Relaxed structures from a DFT study of the reaction SnH3* → SnH* + H2(g) (elimination from an adsorbed fragment; the group's H leaves with one of its own H atoms) at the two atoms of one dimer (Ge-SnH3 and Ge-H) on otherwise H-covered Ge(001)-2×1

They can include metastable forms and reference structures, such as a clean host or a free molecule. Learned potentials proposed many of the starting structures, and made any amorphous part.

A slab (Ge112H50Sn), relaxed in r2SCAN+rVV10 with the first 64 atoms held:
163
Lattice="16.001 0 0 0 16.001 0 0 0 25" pbc="T T F"
H 2 0.829 6
H 6 0.829 6
H 10.001 0.829 6
H 14.001 0.829 6
H 2 3.171 6
H 6 3.171 6
H 10.001 3.171 6
H 14.001 3.171 6
H 2 4.829 6
H 6 4.829 6
H 10.001 4.829 6
H 14.001 4.829 6
H 2 7.171 6
H 6 7.171 6
H 10.001 7.171 6
H 14.001 7.171 6
H 2 8.83 6
H 6 8.83 6
H 10.001 8.83 6
H 14.001 8.83 6
H 2 11.172 6
H 6 11.172 6
H 10.001 11.172 6
H 14.001 11.172 6
H 2 12.83 6
H 6 12.83 6
H 10.001 12.83 6
H 14.001 12.83 6
H 2 15.172 6
H 6 15.172 6
H 10.001 15.172 6
H 14.001 15.172 6
Ge 2 2 7
Ge 6 2 7
Ge 10.001 2 7
Ge 14.001 2 7
Ge 2 6 7
Ge 6 6 7
Ge 10.001 6 7
Ge 14.001 6 7
Ge 2 10.001 7
Ge 6 10.001 7
Ge 10.001 10.001 7
Ge 14.001 10.001 7
Ge 2 14.001 7
Ge 6 14.001 7
Ge 10.001 14.001 7
Ge 14.001 14.001 7
Ge 0 2 8.414
Ge 4 2 8.414
Ge 8.001 2 8.414
Ge 12.001 2 8.414
Ge 0 6 8.414
Ge 4 6 8.414
Ge 8.001 6 8.414
Ge 12.001 6 8.414
Ge 0 10.001 8.414
Ge 4 10.001 8.414
Ge 8.001 10.001 8.414
Ge 12.001 10.001 8.414
Ge 0 14.001 8.414
Ge 4 14.001 8.414
Ge 8.001 14.001 8.414
Ge 12.001 14.001 8.414
Ge 4.031 0 9.823
Ge 7.969 0 9.823
Ge 12.032 0 9.823
Ge 15.969 0 9.823
Ge 4.031 4 9.823
Ge 7.969 4.001 9.823
Ge 12.032 4 9.822
Ge 15.97 4 9.822
Ge 4.031 8 9.822
Ge 7.969 8.001 9.823
Ge 12.032 8 9.822
Ge 15.969 8.001 9.823
Ge 4.031 12 9.823
Ge 7.969 12.001 9.823
Ge 12.033 12.001 9.822
Ge 15.97 12.001 9.823
Ge 2 0 11.15
Ge 10 0 11.15
Ge 10.001 3.999 11.149
Ge 10.001 8 11.15
Ge 10.001 12.002 11.148
Ge 2 4 11.15
Ge 2 8.001 11.15
Ge 2 12 11.151
Ge 6 0 11.32
Ge 14 0 11.321
Ge 6 4.001 11.321
Ge 14.001 3.999 11.32
Ge 5.999 8.001 11.32
Ge 14 8 11.32
Ge 6 12 11.321
Ge 14.001 12.001 11.319
Ge 1.999 2 12.514
Ge 10 2 12.513
Ge 1.999 6 12.513
Ge 10.002 6 12.512
Ge 2 10.001 12.515
Ge 10.003 10.002 12.51
Ge 1.999 14.001 12.513
Ge 10 14.001 12.513
Ge 5.999 2 12.783
Ge 14 2 12.784
Ge 5.998 6.002 12.783
Ge 14 5.999 12.781
Ge 5.999 9.999 12.783
Ge 14 10.001 12.781
Ge 5.999 14.001 12.783
Ge 14 14 12.784
Ge 0.117 2 14.073
Ge 3.881 2 14.074
Ge 8.117 2 14.072
Ge 11.881 2 14.074
Ge 0.116 5.999 14.071
Ge 3.881 6.001 14.075
Ge 8.119 6.003 14.069
Ge 11.882 5.997 14.072
Ge 0.116 10.002 14.072
Ge 3.882 9.999 14.076
Ge 8.121 9.996 14.066
Ge 11.883 10.003 14.072
Ge 0.117 14.001 14.073
Ge 3.882 14 14.073
Ge 8.117 14 14.072
Ge 11.881 14 14.074
Ge 0.752 0 15.334
Ge 3.247 -0.001 15.334
Ge 8.751 0 15.334
Ge 11.246 -0.001 15.334
Ge 0.752 4 15.334
Ge 3.247 4 15.335
Ge 8.749 4.001 15.333
Ge 11.245 4 15.335
Ge 0.747 8 15.331
Ge 3.241 8 15.336
Ge 11.242 8 15.325
Ge 0.752 12.001 15.334
Ge 3.247 12 15.335
Ge 8.749 11.998 15.331
Ge 11.245 12 15.335
Ge 8.741 8 15.353
H 0.216 -0.001 16.776
H 3.783 0 16.776
H 8.215 -0.001 16.775
H 11.782 0 16.776
H 0.215 4 16.776
H 3.784 4.002 16.776
H 8.21 4 16.774
H 11.781 4.001 16.777
H 0.21 7.999 16.773
H 3.767 7.999 16.781
H 11.776 8.002 16.77
H 0.214 12 16.776
H 3.783 12.001 16.777
H 8.21 11.997 16.772
H 11.783 12.003 16.776
Sn 7.902 8.032 17.819
H 6.194 8.122 17.885
H 8.413 6.618 18.637
H 8.556 9.395 18.623

A slab (Ge112H48Sn), relaxed in r2SCAN+rVV10 with the first 64 atoms held:
161
Lattice="16.001 0 0 0 16.001 0 0 0 25" pbc="T T F"
H 2 0.829 6
H 6 0.829 6
H 10.001 0.829 6
H 14.001 0.829 6
H 2 3.171 6
H 6 3.171 6
H 10.001 3.171 6
H 14.001 3.171 6
H 2 4.829 6
H 6 4.829 6
H 10.001 4.829 6
H 14.001 4.829 6
H 2 7.171 6
H 6 7.171 6
H 10.001 7.171 6
H 14.001 7.171 6
H 2 8.83 6
H 6 8.83 6
H 10.001 8.83 6
H 14.001 8.83 6
H 2 11.172 6
H 6 11.172 6
H 10.001 11.172 6
H 14.001 11.172 6
H 2 12.83 6
H 6 12.83 6
H 10.001 12.83 6
H 14.001 12.83 6
H 2 15.172 6
H 6 15.172 6
H 10.001 15.172 6
H 14.001 15.172 6
Ge 2 2 7
Ge 6 2 7
Ge 10.001 2 7
Ge 14.001 2 7
Ge 2 6 7
Ge 6 6 7
Ge 10.001 6 7
Ge 14.001 6 7
Ge 2 10.001 7
Ge 6 10.001 7
Ge 10.001 10.001 7
Ge 14.001 10.001 7
Ge 2 14.001 7
Ge 6 14.001 7
Ge 10.001 14.001 7
Ge 14.001 14.001 7
Ge 0 2 8.414
Ge 4 2 8.414
Ge 8.001 2 8.414
Ge 12.001 2 8.414
Ge 0 6 8.414
Ge 4 6 8.414
Ge 8.001 6 8.414
Ge 12.001 6 8.414
Ge 0 10.001 8.414
Ge 4 10.001 8.414
Ge 8.001 10.001 8.414
Ge 12.001 10.001 8.414
Ge 0 14.001 8.414
Ge 4 14.001 8.414
Ge 8.001 14.001 8.414
Ge 12.001 14.001 8.414
Ge 4.031 0 9.822
Ge 7.969 0 9.822
Ge 12.03 0 9.823
Ge 15.969 0 9.823
Ge 4.032 4 9.823
Ge 7.966 3.999 9.819
Ge 12.034 3.999 9.82
Ge 15.971 4 9.822
Ge 4.034 8 9.824
Ge 7.971 8 9.827
Ge 12.027 8 9.825
Ge 15.969 8 9.825
Ge 4.032 12.001 9.823
Ge 7.966 12.003 9.819
Ge 12.033 12.002 9.82
Ge 15.971 12.001 9.821
Ge 2 0 11.149
Ge 2.001 4 11.149
Ge 10 3.994 11.138
Ge 2.001 8 11.15
Ge 2.001 12.001 11.149
Ge 9.998 12.007 11.138
Ge 9.999 0.001 11.151
Ge 10.001 8 11.163
Ge 6 0 11.319
Ge 13.999 0 11.321
Ge 6.001 4.001 11.322
Ge 14.002 3.996 11.318
Ge 6.002 8.001 11.326
Ge 13.997 8 11.322
Ge 6 12 11.321
Ge 14.002 12.004 11.317
Ge 2 2 12.512
Ge 9.999 2.003 12.51
Ge 2.002 6 12.513
Ge 9.994 5.986 12.513
Ge 2.002 10.001 12.513
Ge 9.991 10.015 12.51
Ge 2 14.001 12.512
Ge 9.997 14 12.51
Ge 6.001 2 12.781
Ge 13.999 2 12.785
Ge 6.008 5.999 12.789
Ge 14.007 5.997 12.782
Ge 6.007 10.003 12.788
Ge 14.007 10.004 12.779
Ge 6 14.001 12.781
Ge 14 14.001 12.784
Ge 0.119 2 14.072
Ge 3.883 2 14.071
Ge 8.118 2.007 14.07
Ge 11.879 2.001 14.073
Ge 11.884 5.948 14.067
Ge 0.121 6 14.075
Ge 3.885 5.999 14.071
Ge 8.125 6.007 14.087
Ge 0.121 10.002 14.074
Ge 3.885 10.001 14.072
Ge 8.123 9.992 14.085
Ge 11.883 10.046 14.061
Ge 0.118 14.001 14.072
Ge 3.882 14.001 14.071
Ge 8.117 14.003 14.072
Ge 11.879 14.004 14.071
Ge 11.164 8 15.184
Ge 0.753 0 15.332
Ge 3.248 0 15.332
Ge 8.749 0.005 15.329
Ge 11.244 0.001 15.331
Ge 0.755 3.999 15.334
Ge 3.25 4 15.332
Ge 8.739 4 15.349
Ge 0.754 8.001 15.334
Ge 3.25 8 15.332
Ge 0.754 12.002 15.334
Ge 3.249 12.001 15.333
Ge 8.739 12.003 15.34
Ge 11.233 12.018 15.35
Ge 11.23 3.981 15.362
Ge 8.629 8.004 15.432
H 11.653 8.04 16.723
H 0.217 -0.001 16.775
H 3.784 0 16.774
H 8.214 0.003 16.772
H 11.781 0 16.773
H 0.219 3.998 16.776
H 3.785 3.999 16.775
H 8.199 3.979 16.788
H 11.787 3.989 16.794
H 0.216 8.001 16.775
H 3.785 8.001 16.775
H 0.217 12.002 16.775
H 3.783 12.004 16.776
H 8.208 12.01 16.784
H 11.784 12.006 16.786
H 9.849 6.293 17.715
Sn 9.714 8.062 17.878
